Relaxed surfaces of Ta8C6N3 (P-31m)

Miller indices refer to the conventional cell with roughly a = 5.4 Å, c = 15.1 Å. A slab's termination, or an adsorbate's site, needn't be the most stable one. Unless it was free, the lattice is the bulk crystal's, which may come from another functional.

A (2-1-14) slab (60 C, 30 N and 80 Ta atoms), relaxed in r2SCAN:
170
Lattice="9.4228 0 0 0 18.6218 0 0 0 24.1203" pbc="T T F"
C 1.564 7.546 7.487
C 7.859 7.546 7.487
C 4.711 7.557 7.505
C 1.575 10.713 7.527
C 4.711 10.708 7.548
C 7.848 10.713 7.527
N 1.419 1.275 7.567
N 8.004 1.275 7.567
C 1.574 13.839 7.597
C 4.711 13.813 7.57
C 7.848 13.839 7.597
C 4.711 16.999 7.562
N 1.447 4.477 7.7
N 7.976 4.477 7.7
N 4.711 4.695 7.696
Ta 3.127 6.016 7.725
Ta 6.296 6.016 7.725
Ta 0 9.144 7.738
Ta 3.134 9.15 7.731
Ta 6.289 9.15 7.731
C 1.566 16.951 7.654
C 7.857 16.951 7.654
Ta 0 2.705 7.841
Ta 0 6.03 7.768
Ta 0 12.245 7.767
Ta 3.139 12.263 7.757
Ta 6.284 12.263 7.757
Ta 0 15.335 7.808
Ta 3.137 15.414 7.785
Ta 6.286 15.414 7.785
Ta 3.108 18.599 7.806
Ta 6.315 18.599 7.806
N 4.711 1.194 7.862
Ta 0 18.39 7.947
Ta 4.711 4.396 9.682
N 3.194 18.424 9.736
N 6.229 18.424 9.736
N 0 2.943 9.781
Ta 1.76 4.289 9.776
Ta 7.663 4.289 9.776
C 0 5.964 9.801
C 3.135 5.983 9.801
C 6.288 5.983 9.801
Ta 4.711 7.521 9.815
Ta 1.578 7.605 9.824
Ta 7.844 7.605 9.824
C 0 9.118 9.849
C 3.165 9.118 9.836
C 6.258 9.118 9.836
Ta 4.711 10.664 9.85
C 3.143 15.378 9.84
C 6.28 15.378 9.84
Ta 4.711 1.493 9.93
N 3.201 2.861 9.917
N 6.222 2.861 9.917
Ta 1.557 10.659 9.862
Ta 7.865 10.659 9.862
C 0 12.269 9.859
C 3.147 12.251 9.851
C 6.276 12.251 9.851
Ta 1.599 13.828 9.94
Ta 7.823 13.828 9.94
Ta 4.711 13.861 9.91
C 0 15.391 9.866
N 0 18.311 9.938
Ta 4.711 16.875 10.019
Ta 1.676 16.959 9.952
Ta 7.747 16.959 9.952
Ta 0 2.861 11.892
N 4.711 1.351 11.997
C 1.564 4.374 11.971
C 4.711 4.374 12.004
C 7.859 4.374 11.971
Ta 0 5.942 11.992
Ta 3.122 5.915 12.01
Ta 6.3 5.915 12.01
C 1.569 7.502 12.04
C 4.711 7.505 12.042
C 7.854 7.502 12.04
Ta 3.044 15.427 12.007
Ta 6.379 15.427 12.007
N 1.473 16.864 12.042
N 7.95 16.864 12.042
N 1.473 1.308 12.078
N 7.95 1.308 12.078
Ta 3.044 2.745 12.114
Ta 6.379 2.745 12.114
Ta 0 9.086 12.06
Ta 3.134 9.086 12.06
Ta 6.288 9.086 12.06
C 1.569 10.67 12.08
C 4.711 10.667 12.078
C 7.854 10.67 12.08
Ta 0 12.23 12.129
Ta 3.122 12.257 12.111
Ta 6.3 12.257 12.111
C 1.564 13.797 12.149
C 4.711 13.798 12.116
C 7.859 13.797 12.149
N 4.711 16.821 12.124
Ta 0 18.397 12.06
Ta 0 15.31 12.229
Ta 4.711 1.296 14.102
Ta 1.676 1.213 14.169
Ta 7.747 1.213 14.169
Ta 1.599 4.343 14.18
Ta 4.711 4.311 14.21
Ta 7.823 4.343 14.18
N 3.201 15.31 14.203
N 6.222 15.31 14.203
Ta 4.711 16.679 14.19
N 0 18.483 14.183
C 0 2.781 14.254
C 3.143 2.793 14.28
C 6.28 2.793 14.28
C 0 5.902 14.262
C 3.147 5.921 14.269
C 6.276 5.921 14.269
Ta 1.557 7.513 14.258
Ta 4.711 7.507 14.271
Ta 7.865 7.513 14.258
C 0 9.053 14.271
C 3.165 9.054 14.284
C 6.258 9.054 14.284
Ta 1.578 10.567 14.297
Ta 7.844 10.567 14.297
Ta 4.711 10.65 14.305
C 0 12.207 14.32
C 3.135 12.188 14.319
C 6.288 12.188 14.319
Ta 1.76 13.883 14.344
Ta 7.663 13.883 14.344
N 0 15.228 14.339
Ta 4.711 13.775 14.439
N 3.194 18.369 14.384
N 6.229 18.369 14.384
Ta 0 18.404 16.174
Ta 0 2.837 16.313
Ta 3.137 2.757 16.336
Ta 6.286 2.757 16.336
Ta 0 15.467 16.28
N 4.711 16.978 16.258
Ta 3.108 18.195 16.314
Ta 6.315 18.195 16.314
Ta 0 5.927 16.353
Ta 3.139 5.909 16.363
Ta 6.284 5.909 16.363
Ta 0 9.028 16.382
Ta 3.134 9.021 16.389
Ta 6.289 9.021 16.389
Ta 0 12.141 16.353
Ta 3.127 12.156 16.396
Ta 6.296 12.156 16.396
N 4.711 13.477 16.425
N 1.447 13.695 16.42
N 7.976 13.695 16.42
C 1.566 1.221 16.467
C 7.857 1.221 16.467
C 1.574 4.333 16.523
C 7.848 4.333 16.523
C 4.711 1.173 16.558
C 4.711 4.359 16.55
C 1.575 7.459 16.594
C 4.711 7.464 16.572
C 7.848 7.459 16.594
C 1.564 10.626 16.633
C 4.711 10.615 16.615
C 7.859 10.626 16.633
N 1.419 16.897 16.553
N 8.004 16.897 16.553

A (0001) slab (12 C, 6 N and 16 Ta atoms), relaxed in r2SCAN with the first 12 atoms held:
34
Lattice="5.4402 0 0 -2.7201 4.7114 0 0 0 28.7378" pbc="T T F"
Ta 1.829 0 12.407
Ta -0.914 1.584 12.407
Ta 1.806 3.128 12.407
C 3.629 0 13.715
C 0.906 1.569 13.715
C -1.815 3.143 13.715
Ta 0 0 15.006
Ta 2.72 1.57 15.006
Ta 0 3.141 15.006
C 1.811 0 16.297
C -0.906 1.569 16.297
C 1.815 3.143 16.297
Ta 0 0 7.79
N 1.775 0 8.619
N -0.888 1.537 8.619
N 1.833 3.174 8.619
Ta 3.465 0 9.835
Ta 0.988 1.711 9.835
Ta -1.732 3.001 9.835
C 0 0 11.121
C 2.72 1.57 11.162
C 0 3.141 11.162
Ta 3.627 0 17.543
Ta 0.907 1.57 17.543
Ta -1.813 3.141 17.543
C 0 0 18.869
C 2.72 1.57 18.87
C 0 3.141 18.87
Ta 1.814 0 20.269
Ta -0.907 1.571 20.269
Ta 1.813 3.14 20.269
N 3.628 0 21.148
N 0.906 1.57 21.148
N -1.814 3.142 21.148

A (2-1-13) slab (60 C, 30 N and 80 Ta atoms), relaxed in r2SCAN with the first 62 atoms held:
170
Lattice="9.4228 0 0 4.7114 17.175 0 0 0 26.8674" pbc="T T F"
C 3.143 10.439 11.368
C 6.28 10.439 11.368
C 9.423 10.438 11.371
Ta 7.839 8.86 11.539
Ta 11.006 8.86 11.539
Ta 4.711 8.849 11.559
C 3.141 7.311 11.742
C 6.282 7.311 11.742
C 9.423 7.32 11.746
Ta 4.711 5.788 11.794
Ta 1.689 5.69 11.974
Ta 7.734 5.69 11.974
N 9.423 4.375 12.094
N 3.234 4.298 12.237
N 6.188 4.298 12.237
Ta 4.711 2.772 12.382
N 3.234 1.245 12.526
N 6.188 1.245 12.526
N 9.423 1.168 12.669
Ta 6.4 17.028 12.789
Ta 12.445 17.028 12.789
C 4.711 15.398 13.017
C 7.852 15.407 13.022
C 10.993 15.407 13.022
Ta 9.423 16.931 12.969
Ta 6.295 13.858 13.225
Ta 9.423 13.869 13.205
Ta 12.55 13.858 13.225
C 4.711 12.281 13.392
C 7.854 12.279 13.395
C 10.991 12.279 13.395
Ta 3.141 10.713 13.578
Ta 6.282 10.713 13.578
Ta 9.423 10.713 13.578
C 4.711 9.145 13.765
C 7.854 9.147 13.762
C 10.991 9.147 13.762
Ta 3.128 7.567 13.932
Ta 6.295 7.567 13.932
Ta 9.423 7.557 13.952
C 4.711 6.028 14.14
C 7.852 6.019 14.135
C 10.993 6.019 14.135
Ta 9.423 4.495 14.187
Ta 3.023 4.398 14.368
Ta 6.4 4.398 14.368
N 4.711 3.083 14.488
N 1.477 3.006 14.63
N 7.946 3.006 14.63
Ta 9.423 1.479 14.775
N 6.188 17.127 14.92
N 12.657 17.127 14.92
N 9.423 17.05 15.062
Ta 7.734 15.736 15.182
Ta 11.112 15.736 15.182
C 6.282 14.115 15.415
C 9.423 14.105 15.41
C 12.564 14.115 15.415
Ta 4.711 15.638 15.363
Ta 4.711 12.577 15.598
Ta 7.839 12.566 15.618
Ta 11.006 12.566 15.618
N 3.565 6.484 7.477
N 6.13 3.557 7.666
N 3.218 3.516 7.817
Ta 4.543 4.874 7.915
N 9.406 3.593 7.994
C 9.408 0.742 8.114
Ta 7.789 2.374 8.119
C 3.129 0.679 8.172
C 6.292 0.682 8.175
Ta 1.54 2.308 8.155
Ta 4.718 2.069 8.283
C 4.715 14.791 8.531
C 7.841 14.815 8.547
C 11.006 14.81 8.538
Ta 9.421 16.297 8.546
Ta 6.274 16.398 8.542
Ta 12.569 16.41 8.539
C 4.715 11.719 8.906
C 7.849 11.733 8.873
C 11.001 11.727 8.89
Ta 6.288 13.286 8.912
Ta 9.425 13.262 8.923
Ta 12.569 13.293 8.912
Ta 3.158 7.101 9.215
C 7.874 8.627 9.199
C 11.019 8.63 9.245
C 4.745 8.622 9.307
Ta 3.129 10.206 9.279
Ta 6.299 10.215 9.285
Ta 9.416 10.223 9.288
Ta 6.4 7.159 9.659
Ta 9.461 7.219 9.677
N 4.701 5.599 9.752
N 7.956 5.64 9.799
N 10.862 5.638 9.812
Ta 9.407 4.224 9.956
N 1.485 2.481 10.075
N 7.899 2.493 10.061
N 4.707 2.384 10.272
Ta 3.048 1.037 10.459
Ta 6.379 1.052 10.453
Ta 9.413 0.998 10.59
C 6.263 16.659 10.612
C 9.42 16.663 10.585
C 12.57 16.661 10.609
Ta 4.704 15.145 10.842
Ta 7.821 15.131 10.861
Ta 11.017 15.128 10.856
C 6.274 13.556 10.992
C 9.425 13.57 10.988
C 12.576 13.561 10.996
Ta 4.714 11.988 11.19
Ta 7.861 11.997 11.196
Ta 11.01 12.004 11.206
C 3.154 10.987 15.783
C 6.27 10.985 15.787
C 9.424 10.987 15.782
Ta 10.999 9.43 15.946
Ta 4.711 9.437 15.955
Ta 7.854 9.435 15.956
C 3.148 7.866 16.174
C 6.273 7.871 16.165
C 9.423 7.853 16.169
Ta 4.71 6.272 16.31
Ta 7.82 6.303 16.29
Ta 11.013 6.291 16.284
C 3.138 4.759 16.541
C 6.283 4.76 16.54
Ta 4.704 3.256 16.554
C 9.416 4.744 16.576
Ta 1.702 3.147 16.698
Ta 7.767 3.18 16.723
N 9.43 1.817 16.893
N 3.213 1.751 17.11
N 6.192 1.783 17.112
Ta 4.723 0.048 17.217
N 4.7 15.641 17.369
N 7.971 15.805 17.357
N 10.893 15.801 17.37
Ta 9.418 14.198 17.481
Ta 6.297 14.329 17.496
Ta 12.542 14.336 17.495
Ta 3.137 11.232 17.871
Ta 6.293 11.226 17.873
Ta 9.422 11.202 17.866
C 4.712 12.824 17.89
C 7.849 12.814 17.949
C 11 12.811 17.941
Ta 3.145 8.139 18.241
Ta 6.285 8.139 18.247
Ta 9.413 8.138 18.236
C 4.708 9.702 18.258
C 7.847 9.703 18.258
C 10.997 9.695 18.262
Ta 3.135 5.049 18.599
Ta 6.325 5.079 18.608
Ta 9.399 5.082 18.603
C 4.712 6.624 18.62
C 7.854 6.614 18.63
C 11 6.6 18.602
Ta 9.58 2.073 18.898
C 1.558 3.564 18.908
Ta 6.124 2.117 19.036
C 7.883 3.467 19.042
Ta 3.1 1.896 19.091
C 4.71 3.551 19.059
N 4.756 0.687 19.215
N 1.527 0.968 19.689
